Relaxed structures from a DFT study of Si in place of Hf at the 180° domain wall on (010) in polar orthorhombic (Pca21) HfO2

They can include metastable forms and reference structures, such as a clean host or a free molecule. Learned potentials proposed many of the starting structures, and made any amorphous part.

The defect with the wall at one place (Hf55O112Si), relaxed in r2SCAN+rVV10:
168
Lattice="5.013 5.2835 0 -5.013 5.2835 0 0.0002 0.0002 35.412" pbc="T T T"
O -1.254 1.395 0.216
O -3.76 6.561 0.215
O 1.252 6.559 0.217
O -1.254 6.678 0.218
Hf 0.031 2.836 1.165
Hf -2.476 5.117 1.163
Hf 2.538 5.117 1.164
Hf 0.031 8.12 1.164
O -3.128 3.336 2.143
O 1.886 3.336 2.144
O -0.622 4.615 2.144
O -0.621 9.899 2.143
O -0.613 1.974 2.906
O -3.12 5.976 2.906
O 1.893 5.975 2.907
O -0.613 7.258 2.907
Hf 0.047 0.188 3.874
Hf 0.047 5.472 3.874
Hf -2.459 7.76 3.873
Hf 2.553 7.76 3.873
O -1.215 3.885 4.857
O -3.721 4.06 4.856
O 1.291 4.06 4.857
O -1.215 9.169 4.856
O 1.296 1.42 5.26
O -1.211 6.525 5.26
O 3.802 6.525 5.26
O 1.296 6.704 5.261
Hf 0.041 2.826 6.233
Hf -2.465 5.117 6.232
Hf 2.548 5.117 6.232
Hf 0.041 8.109 6.233
O -3.132 3.333 7.21
O 1.881 3.333 7.21
O -0.626 4.609 7.211
O -0.627 9.892 7.211
O -0.636 1.97 7.973
O -3.143 5.969 7.973
O 1.87 5.969 7.973
O -0.636 7.254 7.973
Hf 0.01 0.188 8.942
Hf 0.01 5.472 8.942
Hf -2.497 7.749 8.941
Hf 2.516 7.749 8.941
O 1.228 3.91 9.898
O -1.278 4.026 9.898
O 3.735 4.026 9.899
O 1.228 9.193 9.898
O 1.256 1.385 10.335
O -1.251 6.55 10.334
O 3.762 6.55 10.334
O 1.256 6.669 10.335
Hf -0.034 2.827 11.28
Hf -2.541 5.106 11.279
Hf 2.472 5.107 11.279
Hf -0.034 8.111 11.28
O -1.892 3.327 12.262
O 3.121 3.327 12.263
O 0.615 4.605 12.261
O 0.616 9.887 12.264
O 0.597 1.961 13.02
O -1.909 5.968 13.02
O 3.104 5.969 13.02
O 0.597 7.245 13.02
Hf -0.074 0.177 13.989
Hf -0.074 5.458 13.988
Hf -2.581 7.752 13.987
Hf 2.433 7.754 13.988
O 1.183 3.866 14.979
O -1.324 4.059 14.981
O 3.691 4.06 14.985
O 1.18 9.151 14.986
O -1.328 1.42 15.369
O -3.835 6.503 15.375
O 1.178 6.509 15.371
O -1.327 6.705 15.369
Hf -0.077 2.812 16.357
Hf -2.578 5.11 16.355
Hf 2.429 5.114 16.35
Hf -0.075 8.094 16.351
O 0.619 4.584 17.347
O -1.888 3.34 17.363
O 3.134 3.353 17.363
O 0.638 9.849 17.384
O 0.612 1.938 18.065
O -1.894 5.989 18.054
O 3.117 5.993 18.06
O 0.607 7.226 18.069
Hf -0.104 0.169 19.053
Hf -0.087 5.447 19.056
Hf -2.587 7.753 19.054
Hf 2.392 7.753 19.063
O 1.163 3.847 20.044
O -1.362 4.078 20.05
O 3.668 4.086 20.072
O 1.139 9.105 20.168
O -1.353 1.435 20.422
O -3.854 6.47 20.43
O 1.168 6.451 20.427
O -1.332 6.717 20.411
Hf -0.1 2.806 21.388
Hf -2.616 5.093 21.442
Hf 2.444 5.106 21.446
Hf -0.11 8.052 21.495
O 3.098 3.292 22.399
O -1.855 3.356 22.421
O 0.707 4.488 22.465
O 0.6 9.872 22.678
O -1.738 5.996 23.002
O 0.509 1.823 23.077
O 0.782 7.156 23.065
O 3.333 5.906 23.151
Si -0.144 0.232 23.927
Hf -2.694 7.606 24.013
Hf -0.031 5.44 24.086
Hf 2.527 7.722 24.137
O 4.071 4.339 25.006
O -3.878 6.053 25.049
O -1.208 4.14 25.114
O 1.364 3.701 25.172
O 1.214 6.332 25.436
O -1.385 6.791 25.423
O 1.465 8.814 25.391
O -1.261 1.532 25.524
Hf -2.611 5.102 26.437
Hf 2.625 5.143 26.409
Hf -0.054 2.906 26.538
Hf -0.029 8.057 26.466
O -1.775 8.694 27.432
O -4.32 4.574 27.505
O 0.771 4.602 27.492
O -1.737 3.454 27.561
O 0.794 1.891 28.056
O -1.764 6.044 28.116
O 3.24 6.048 28.148
O 0.73 7.237 28.161
Hf -0.009 5.464 29.136
Hf -2.491 7.775 29.13
Hf -0.01 0.181 29.164
Hf 2.494 7.775 29.181
O 3.749 4.085 30.145
O 1.244 3.858 30.15
O -1.26 4.098 30.182
O 1.243 9.158 30.173
O -1.265 1.443 30.546
O -3.77 6.53 30.508
O 1.237 6.514 30.541
O -1.271 6.734 30.533
Hf -0.017 2.841 31.527
Hf -2.528 5.136 31.527
Hf 2.484 5.121 31.524
Hf -0.022 8.112 31.53
O -1.858 3.349 32.514
O 3.156 3.343 32.507
O -4.37 4.623 32.505
O 0.656 4.617 32.511
O 0.66 1.973 33.258
O -1.846 5.987 33.262
O 3.159 5.984 33.26
O 0.654 7.261 33.265
Hf -0.003 0.197 34.233
Hf 0 5.479 34.237
Hf -2.507 7.761 34.235
Hf 2.506 7.762 34.233
O -1.225 3.923 35.195
O -3.733 4.034 35.193
O 1.281 4.033 35.195
O -1.225 9.205 35.193

The defect with the wall at one place (Hf55O112Si), relaxed in r2SCAN+rVV10:
168
Lattice="5.013 5.2835 0 -5.013 5.2835 0 0.0002 0.0002 35.412" pbc="T T T"
O -1.194 1.384 0.226
O -3.7 6.549 0.225
O 1.313 6.549 0.225
O -1.194 6.668 0.226
Hf 0.096 2.826 1.171
Hf -2.41 5.106 1.17
Hf 2.603 5.105 1.17
Hf 0.096 8.109 1.171
O -3.06 3.326 2.155
O 1.953 3.326 2.153
O -0.553 4.604 2.153
O -0.554 9.886 2.155
O -0.536 1.96 2.911
O -3.042 5.968 2.911
O 1.971 5.967 2.911
O -0.535 7.244 2.911
Hf 0.135 0.176 3.88
Hf 0.136 5.458 3.878
Hf -2.371 7.753 3.878
Hf 2.643 7.751 3.878
O -1.122 3.865 4.87
O -3.629 4.059 4.875
O 1.386 4.058 4.872
O -1.119 9.15 4.877
O -1.117 1.218 5.266
O -1.117 6.508 5.262
O -3.623 6.703 5.26
O 1.389 6.704 5.26
Hf 0.138 2.811 6.248
Hf -2.367 5.113 6.241
Hf 2.639 5.109 6.246
Hf 0.137 8.093 6.242
O -0.557 4.583 7.238
O 1.95 3.339 7.254
O -3.072 3.352 7.253
O -0.576 9.848 7.275
O 1.955 5.988 7.945
O -0.55 1.937 7.956
O -3.056 5.992 7.951
O -0.545 7.225 7.96
Hf 0.149 5.445 8.947
Hf -4.848 5.451 8.944
Hf 2.649 7.752 8.945
Hf -2.33 7.752 8.954
O -1.102 3.846 9.935
O 1.423 4.076 9.941
O -3.607 4.085 9.963
O -1.077 9.103 10.059
O -1.098 1.185 10.321
O -1.106 6.45 10.318
O -3.599 6.717 10.313
O 1.394 6.715 10.302
Hf 0.162 2.805 11.279
Hf -2.383 5.105 11.338
Hf 2.677 5.092 11.333
Hf 0.172 8.051 11.386
O -3.036 3.29 12.29
O 1.917 3.355 12.312
O -0.645 4.487 12.356
O -0.538 9.871 12.569
O 1.8 5.995 12.892
O -0.448 1.821 12.967
O -3.271 5.904 13.042
O -0.72 7.155 12.956
Si 0.205 0.23 13.817
Hf 2.756 7.604 13.905
Hf 0.092 5.439 13.977
Hf -2.465 7.721 14.029
O -4.009 4.338 14.897
O 3.94 6.052 14.939
O 1.271 4.139 15.005
O -1.301 3.7 15.063
O -1.152 6.331 15.328
O 1.447 6.79 15.315
O -1.403 8.813 15.282
O 1.323 1.531 15.416
Hf -2.563 5.142 16.301
Hf 2.673 5.101 16.329
Hf 0.116 2.905 16.43
Hf 0.091 8.055 16.357
O -3.176 3.41 17.323
O -0.71 4.601 17.383
O -0.63 9.857 17.396
O 1.799 3.453 17.453
O -0.731 1.89 17.947
O -3.178 6.047 18.039
O 1.826 6.043 18.008
O -0.668 7.236 18.052
Hf 0.071 5.462 19.027
Hf 2.553 7.774 19.021
Hf 0.072 0.179 19.056
Hf -2.432 7.774 19.072
O -1.182 3.857 20.041
O -3.687 4.084 20.036
O 1.322 4.098 20.074
O -1.181 9.157 20.065
O -1.18 1.245 20.4
O 1.328 1.442 20.438
O -1.174 6.513 20.433
O 1.334 6.733 20.424
Hf 0.079 2.839 21.419
Hf -2.422 5.12 21.416
Hf 2.59 5.135 21.418
Hf 0.085 8.111 21.422
O -3.094 3.342 22.398
O 1.92 3.348 22.406
O -0.593 4.616 22.402
O -0.581 9.906 22.396
O -0.598 1.972 23.15
O -3.097 5.982 23.152
O 1.909 5.986 23.153
O -0.592 7.26 23.157
Hf 0.066 0.196 24.125
Hf 0.062 5.478 24.128
Hf -2.443 7.761 24.125
Hf 2.569 7.76 24.127
O 1.287 3.922 25.087
O -1.219 4.032 25.086
O 3.795 4.033 25.084
O 1.288 9.204 25.085
O -1.191 1.276 25.518
O 1.316 1.394 25.519
O -1.19 6.558 25.521
O 1.316 6.677 25.521
Hf 0.031 2.835 26.468
Hf -2.475 5.116 26.467
Hf 2.538 5.116 26.466
Hf 0.031 8.119 26.468
O -1.824 3.335 27.447
O -4.33 4.615 27.447
O 0.684 4.614 27.448
O -1.823 8.618 27.446
O 0.675 1.973 28.21
O -1.831 5.974 28.21
O 3.182 5.975 28.209
O 0.675 7.257 28.21
Hf 0.015 0.187 29.177
Hf 0.015 5.471 29.177
Hf -2.491 7.759 29.176
Hf 2.521 7.759 29.176
O 1.277 3.884 30.16
O -1.229 4.059 30.16
O 3.784 4.059 30.16
O 1.277 9.168 30.16
O -1.234 1.419 30.564
O -3.74 6.525 30.564
O 1.273 6.524 30.564
O -1.234 6.703 30.564
Hf 0.021 2.825 31.536
Hf -2.486 5.117 31.535
Hf 2.527 5.117 31.535
Hf 0.021 8.108 31.536
O -1.819 3.332 32.514
O -4.324 4.608 32.514
O 0.688 4.608 32.514
O -1.819 8.616 32.514
O 0.698 1.97 33.276
O -1.808 5.968 33.276
O 3.205 5.969 33.276
O 0.698 7.253 33.276
Hf 0.052 0.188 34.245
Hf 0.052 5.471 34.245
Hf -2.454 7.749 34.244
Hf 2.559 7.749 34.244
O -1.166 3.909 35.201
O -3.673 4.025 35.202
O 1.34 4.025 35.202
O -1.166 9.193 35.201

The defect with the wall at one place (Hf55O112Si), relaxed in r2SCAN+rVV10:
168
Lattice="5.013 5.2835 0 -5.013 5.2835 0 0.0002 0.0002 35.412" pbc="T T T"
O -1.271 1.388 0.223
O -3.777 6.554 0.223
O 1.235 6.554 0.223
O -1.272 6.672 0.224
Hf 0.014 2.829 1.17
Hf -2.493 5.11 1.169
Hf 2.52 5.11 1.169
Hf 0.013 8.113 1.17
O -3.144 3.329 2.149
O 1.869 3.329 2.149
O -0.639 4.609 2.149
O -0.639 9.892 2.149
O -0.63 1.968 2.913
O -3.137 5.968 2.912
O 1.876 5.968 2.912
O -0.63 7.252 2.913
Hf 0.03 0.182 3.879
Hf 0.03 5.465 3.879
Hf -2.476 7.753 3.878
Hf 2.537 7.753 3.878
O -1.232 3.879 4.863
O -3.738 4.054 4.863
O 1.274 4.054 4.862
O -1.232 9.162 4.862
O 1.279 1.413 5.266
O -1.228 6.519 5.266
O 3.785 6.519 5.266
O 1.279 6.697 5.267
Hf 0.024 2.819 6.238
Hf -2.482 5.111 6.237
Hf 2.531 5.111 6.238
Hf 0.024 8.103 6.239
O -3.15 3.328 7.218
O 1.864 3.326 7.216
O -0.644 4.602 7.217
O -0.644 9.886 7.217
O -0.653 1.965 7.978
O -3.161 5.963 7.979
O 1.853 5.963 7.979
O -0.653 7.247 7.978
Hf -0.007 0.183 8.948
Hf -0.007 5.465 8.947
Hf -2.515 7.742 8.947
Hf 2.5 7.745 8.947
O 1.212 3.902 9.901
O -1.295 4.02 9.905
O 3.719 4.02 9.907
O 1.209 9.189 9.909
O 1.239 1.376 10.343
O -1.266 6.546 10.338
O 3.745 6.544 10.338
O 1.239 6.664 10.34
Hf -0.052 2.82 11.29
Hf -2.553 5.099 11.288
Hf 2.454 5.102 11.283
Hf -0.051 8.103 11.283
O -1.907 3.32 12.275
O 3.115 3.332 12.275
O 0.601 4.602 12.259
O 0.617 9.867 12.295
O 0.585 1.954 13.024
O -1.922 5.97 13.014
O 3.091 5.974 13.019
O 0.58 7.243 13.028
Hf -0.103 0.172 13.99
Hf -0.087 5.45 13.993
Hf -2.588 7.747 13.991
Hf 2.392 7.746 13.999
O 1.166 3.855 14.973
O -1.358 4.068 14.978
O 3.671 4.077 15.001
O 1.141 9.112 15.095
O -1.35 1.427 15.362
O -3.851 6.476 15.37
O 1.17 6.457 15.367
O -1.329 6.709 15.352
Hf -0.097 2.806 16.32
Hf -2.611 5.092 16.372
Hf 2.448 5.102 16.378
Hf -0.105 8.054 16.427
O 3.098 3.288 17.33
O -1.856 3.353 17.35
O 0.707 4.488 17.396
O 0.599 9.873 17.608
O -1.742 5.991 17.938
O 0.505 1.823 18.013
O 0.778 7.158 18.002
O 3.33 5.903 18.086
Si -0.144 0.231 18.86
Hf -2.694 7.603 18.945
Hf -0.03 5.439 19.019
Hf 2.527 7.721 19.069
O 4.073 4.338 19.939
O -1.208 4.138 20.047
O -3.878 6.052 19.982
O 1.365 3.7 20.104
O 1.466 8.813 20.323
O 1.214 6.33 20.369
O -1.385 6.79 20.356
O -1.261 1.531 20.456
Hf 2.626 5.141 21.341
Hf -2.61 5.102 21.37
Hf -0.027 8.054 21.398
Hf -0.052 2.903 21.47
O -4.316 4.57 22.44
O 0.776 4.598 22.427
O -1.771 8.695 22.366
O -1.733 3.455 22.496
O 0.797 1.887 22.984
O -1.762 6.044 23.046
O 3.242 6.048 23.078
O 0.732 7.234 23.091
Hf -0.011 0.177 24.096
Hf -0.011 5.46 24.067
Hf -2.492 7.775 24.061
Hf 2.492 7.774 24.112
O 1.243 3.849 25.089
O -1.261 4.103 25.122
O 3.748 4.089 25.084
O 1.242 9.149 25.113
O -3.771 6.519 25.436
O -1.267 1.449 25.475
O 1.235 6.503 25.469
O -1.273 6.74 25.461
Hf -0.015 2.834 26.463
Hf -2.527 5.139 26.463
Hf 2.486 5.124 26.46
Hf -0.02 8.105 26.466
O -1.827 3.365 27.474
O 3.185 3.358 27.465
O -4.34 4.603 27.464
O 0.685 4.597 27.469
O 0.681 1.952 28.17
O -1.826 6.004 28.174
O 3.179 6 28.172
O 0.674 7.239 28.177
Hf -0.026 0.185 29.165
Hf -0.023 5.467 29.169
Hf -2.529 7.769 29.167
Hf 2.483 7.77 29.166
O 1.228 3.877 30.161
O -1.277 4.076 30.164
O 3.735 4.074 30.161
O 1.228 9.162 30.16
O -1.283 1.43 30.55
O -3.789 6.523 30.55
O 1.223 6.521 30.553
O -1.283 6.713 30.552
Hf -0.035 2.829 31.533
Hf -2.542 5.121 31.532
Hf 2.472 5.121 31.532
Hf -0.034 8.112 31.532
O -1.877 3.335 32.512
O 3.137 3.335 32.512
O 0.631 4.612 32.513
O 0.63 9.896 32.512
O 0.635 1.971 33.271
O -1.871 5.975 33.272
O 3.142 5.975 33.271
O 0.634 7.255 33.272
Hf -0.019 0.19 34.241
Hf -0.019 5.473 34.241
Hf -2.525 7.754 34.24
Hf 2.487 7.754 34.24
O -1.243 3.915 35.199
O -3.75 4.028 35.2
O 1.263 4.027 35.2
O -1.243 9.199 35.199

The defect with the wall at one place (Hf55O112Si), relaxed in r2SCAN+rVV10:
168
Lattice="5.013 5.2835 0 -5.013 5.2835 0 0.0002 0.0002 35.412" pbc="T T T"
O -1.27 1.387 0.222
O -3.776 6.553 0.222
O 1.237 6.553 0.222
O -1.27 6.67 0.222
Hf 0.015 2.829 1.169
Hf -2.492 5.11 1.169
Hf 2.521 5.11 1.169
Hf 0.015 8.112 1.169
O -3.146 3.331 2.151
O 1.867 3.331 2.151
O -0.64 4.607 2.151
O -0.639 9.891 2.151
O -0.629 1.967 2.91
O -3.136 5.97 2.91
O 1.877 5.97 2.91
O -0.629 7.251 2.91
Hf 0.034 0.181 3.878
Hf 0.034 5.465 3.878
Hf -2.472 7.755 3.878
Hf 2.541 7.755 3.878
O -1.228 3.874 4.87
O -3.734 4.061 4.87
O 1.278 4.061 4.87
O -1.228 9.158 4.869
O 1.282 1.423 5.262
O -1.224 6.512 5.262
O 3.789 6.512 5.262
O 1.282 6.707 5.263
Hf 0.025 2.817 6.242
Hf -2.482 5.117 6.242
Hf 2.531 5.117 6.243
Hf 0.024 8.101 6.243
O 1.839 3.345 7.241
O -0.669 4.587 7.243
O 4.345 4.588 7.242
O 1.837 8.63 7.243
O -0.668 1.948 7.96
O -3.176 5.983 7.961
O 1.837 5.983 7.961
O -0.67 7.232 7.96
Hf 0.018 0.176 8.95
Hf 0.016 5.46 8.948
Hf -2.491 7.756 8.948
Hf 2.525 7.756 8.948
O -1.244 3.867 9.943
O -3.747 4.062 9.947
O 1.263 4.061 9.938
O -1.242 9.154 9.937
O 1.269 1.418 10.334
O -1.239 6.513 10.331
O 3.775 6.511 10.332
O 1.27 6.706 10.333
Hf 0.015 2.817 11.318
Hf -2.49 5.114 11.317
Hf 2.518 5.112 11.31
Hf 0.012 8.104 11.311
O 1.854 3.325 12.291
O -0.654 4.603 12.286
O 4.35 4.603 12.291
O 1.83 8.628 12.322
O 1.837 5.973 13.041
O -0.668 7.25 13.044
O -0.681 1.963 13.053
O -3.178 5.965 13.057
Hf -0.025 0.185 14.016
Hf -0.014 5.47 14.019
Hf -2.515 7.748 14.027
Hf 2.467 7.739 14.036
O 1.2 3.908 14.964
O -1.32 4.027 14.96
O 3.707 4.034 14.986
O 1.171 9.185 15.076
O 1.227 1.372 15.414
O -1.272 6.544 15.398
O 3.731 6.548 15.401
O 1.227 6.643 15.415
Hf -0.075 2.823 16.322
Hf -2.573 5.103 16.358
Hf 2.475 5.087 16.372
Hf -0.064 8.088 16.435
O -1.891 3.332 17.313
O 3.079 3.26 17.302
O 0.684 4.514 17.372
O 0.563 9.905 17.587
O -1.78 5.958 17.982
O 0.45 1.847 18.053
O 3.28 5.885 18.109
O 0.726 7.19 18.05
Si -0.17 0.255 18.874
Hf -0.031 5.444 19.03
Hf -2.699 7.59 18.951
Hf 2.525 7.722 19.066
O 4.072 4.329 19.942
O -1.206 4.127 20.042
O -3.878 6.053 19.991
O 1.365 3.704 20.098
O 1.468 8.813 20.322
O -1.251 1.516 20.438
O 1.214 6.333 20.385
O -1.387 6.785 20.367
Hf 2.625 5.133 21.341
Hf -2.607 5.095 21.371
Hf -0.023 8.052 21.398
Hf -0.048 2.895 21.467
O -4.313 4.563 22.442
O 0.774 4.588 22.425
O -1.772 8.687 22.367
O -1.731 3.441 22.489
O 0.797 1.881 22.985
O -1.764 6.033 23.051
O 3.244 6.042 23.074
O 0.73 7.229 23.094
Hf -0.01 0.172 24.096
Hf -0.009 5.454 24.067
Hf -2.491 7.768 24.062
Hf 2.493 7.769 24.111
O 1.245 3.844 25.089
O -1.26 4.096 25.12
O 3.75 4.084 25.084
O 1.244 9.145 25.113
O -3.77 6.514 25.437
O -1.265 1.444 25.473
O 1.238 6.498 25.469
O -1.271 6.734 25.462
Hf -0.013 2.829 26.462
Hf -2.525 5.134 26.462
Hf 2.488 5.119 26.46
Hf -0.019 8.1 26.466
O -1.826 3.36 27.473
O -4.339 4.599 27.463
O 0.686 4.593 27.468
O -1.826 8.638 27.465
O 0.682 1.948 28.169
O -1.825 6 28.174
O 3.18 5.997 28.171
O 0.676 7.235 28.176
Hf -0.025 0.181 29.165
Hf -0.022 5.464 29.168
Hf -2.528 7.765 29.167
Hf 2.485 7.766 29.165
O 1.229 3.874 30.16
O -1.276 4.072 30.163
O 3.736 4.071 30.16
O 1.23 9.159 30.159
O -1.281 1.427 30.549
O -3.788 6.52 30.549
O 1.225 6.518 30.552
O -1.281 6.71 30.551
Hf -0.033 2.826 31.532
Hf -2.54 5.119 31.531
Hf 2.474 5.118 31.531
Hf -0.032 8.11 31.531
O -1.875 3.333 32.512
O 3.139 3.333 32.511
O 0.633 4.609 32.512
O 0.632 9.894 32.511
O 0.637 1.969 33.27
O -1.87 5.973 33.27
O 3.143 5.974 33.27
O 0.636 7.253 33.27
Hf -0.017 0.189 34.24
Hf -0.018 5.472 34.24
Hf -2.524 7.753 34.24
Hf 2.489 7.753 34.24
O -1.241 3.914 35.199
O -3.748 4.027 35.199
O 1.265 4.027 35.2
O -1.241 9.197 35.199

The defect with the wall at one place (Hf55O112Si), relaxed in r2SCAN+rVV10:
168
Lattice="5.013 5.2835 0 -5.013 5.2835 0 0.0002 0.0002 35.412" pbc="T T T"
O -1.225 1.378 0.223
O -3.733 6.54 0.226
O 1.28 6.54 0.226
O -1.225 6.662 0.224
Hf 0.069 2.823 1.16
Hf -2.438 5.101 1.163
Hf 2.575 5.101 1.163
Hf 0.069 8.107 1.16
O -3.084 3.326 2.149
O 1.929 3.326 2.149
O -0.575 4.605 2.148
O -0.575 9.889 2.148
O -0.553 1.964 2.906
O -3.057 5.971 2.908
O 1.955 5.972 2.907
O -0.553 7.248 2.906
Hf 0.12 0.182 3.867
Hf 0.12 5.466 3.867
Hf -2.385 7.76 3.87
Hf 2.627 7.759 3.869
O -1.134 3.88 4.863
O -3.64 4.069 4.864
O 1.373 4.069 4.863
O -1.134 9.164 4.864
O -1.126 1.237 5.257
O -1.126 6.522 5.257
O -3.634 6.713 5.257
O 1.379 6.713 5.257
Hf 0.131 2.831 6.227
Hf -2.377 5.127 6.231
Hf 2.635 5.127 6.231
Hf 0.131 8.114 6.228
O -3.063 3.361 7.237
O 1.95 3.36 7.235
O -0.553 4.604 7.234
O -0.556 9.885 7.237
O -0.542 1.964 7.948
O -3.044 6.006 7.949
O 1.968 6.003 7.95
O -0.539 7.248 7.951
Hf 0.158 0.197 8.929
Hf -2.346 2.496 8.934
Hf 0.157 5.476 8.931
Hf -2.347 7.781 8.933
O -1.092 3.886 9.93
O -3.602 4.096 9.936
O 1.417 4.092 9.936
O -1.093 9.174 9.942
O -1.084 1.242 10.319
O -1.083 6.537 10.318
O -3.592 6.738 10.314
O 1.421 6.733 10.319
Hf 0.173 2.844 11.302
Hf 2.676 5.138 11.299
Hf -2.335 5.15 11.299
Hf 0.176 8.13 11.292
O -3.021 3.38 12.295
O 1.983 3.378 12.319
O -0.508 4.63 12.283
O -0.539 9.884 12.339
O -0.523 1.967 13.006
O -3.006 6.034 13.009
O 1.999 6.025 13.013
O -0.489 7.279 13.023
Hf 0.198 0.223 14.006
Hf -2.333 2.496 13.989
Hf 0.193 5.496 13.984
Hf -2.276 7.819 14.023
O -1.043 3.888 14.931
O -3.561 4.093 14.969
O 1.464 4.136 14.999
O -1.034 9.191 15.153
O -3.563 6.767 15.335
O -1.052 1.266 15.406
O -1.054 6.521 15.362
O 1.44 6.745 15.403
Hf 0.215 2.891 16.317
Hf -2.286 5.1 16.285
Hf 2.686 5.196 16.42
Hf 0.24 8.121 16.468
O -2.958 3.344 17.334
O 2.042 3.389 17.316
O -0.511 4.595 17.302
O -0.367 10.036 17.616
O -3.093 6.023 17.926
O -0.45 1.956 18.092
O 1.876 5.982 18.086
O -0.577 7.254 18.098
Si 0.392 0.603 18.571
Hf -0.022 5.438 19.116
Hf -2.411 7.855 19.097
Hf 2.491 7.674 19.172
O 1.185 3.812 20.015
O -1.302 4.033 19.991
O 1.021 1.133 20.088
O 3.686 3.948 20.112
O 1.272 8.979 20.124
O -1.399 6.535 20.434
O 1.138 6.514 20.462
O 3.601 6.66 20.571
Hf -0.106 2.763 21.392
Hf -2.639 5.03 21.379
Hf 2.483 5.068 21.411
Hf -0.079 8.067 21.406
O -1.864 3.345 22.417
O 0.623 4.542 22.384
O 0.604 9.826 22.402
O 3.137 3.318 22.451
O 0.666 1.862 23.029
O -1.894 5.931 23.11
O 0.62 7.199 23.141
O 3.119 5.941 23.16
Hf -0.076 0.127 24.115
Hf -0.071 5.414 24.075
Hf -2.567 7.699 24.107
Hf 2.432 7.714 24.113
O 1.194 3.817 25.092
O -1.311 4.029 25.109
O 3.706 4.027 25.119
O 1.195 9.114 25.107
O -1.313 1.395 25.493
O -3.834 6.466 25.471
O 1.188 6.466 25.493
O -1.319 6.669 25.492
Hf -0.056 2.786 26.468
Hf -2.56 5.084 26.47
Hf 2.448 5.083 26.471
Hf -0.057 8.059 26.471
O -1.862 3.319 27.474
O 0.644 4.553 27.472
O -1.864 8.597 27.476
O 0.644 9.836 27.473
O 0.652 1.918 28.184
O -1.857 5.953 28.189
O 3.153 5.954 28.186
O 0.648 7.204 28.192
Hf -0.035 0.149 29.169
Hf -0.035 5.434 29.173
Hf -2.543 7.727 29.175
Hf 2.47 7.729 29.174
O 1.229 3.848 30.166
O -1.278 4.037 30.167
O 3.735 4.037 30.167
O 1.229 9.132 30.167
O -1.286 1.397 30.559
O -3.794 6.489 30.559
O 1.22 6.49 30.562
O -1.285 6.679 30.561
Hf -0.027 2.799 31.533
Hf -2.533 5.094 31.535
Hf 2.481 5.094 31.535
Hf -0.027 8.082 31.533
O -1.858 3.314 32.517
O 0.646 4.585 32.516
O -1.858 8.597 32.517
O 0.646 9.868 32.516
O 0.663 1.952 33.275
O -1.846 5.951 33.276
O 3.167 5.952 33.275
O 0.662 7.236 33.276
Hf 0.018 0.175 34.239
Hf 0.017 5.458 34.239
Hf -2.489 7.735 34.242
Hf 2.524 7.735 34.242
O -1.199 3.901 35.2
O -3.704 4.016 35.198
O 1.309 4.016 35.197
O -1.199 9.184 35.2
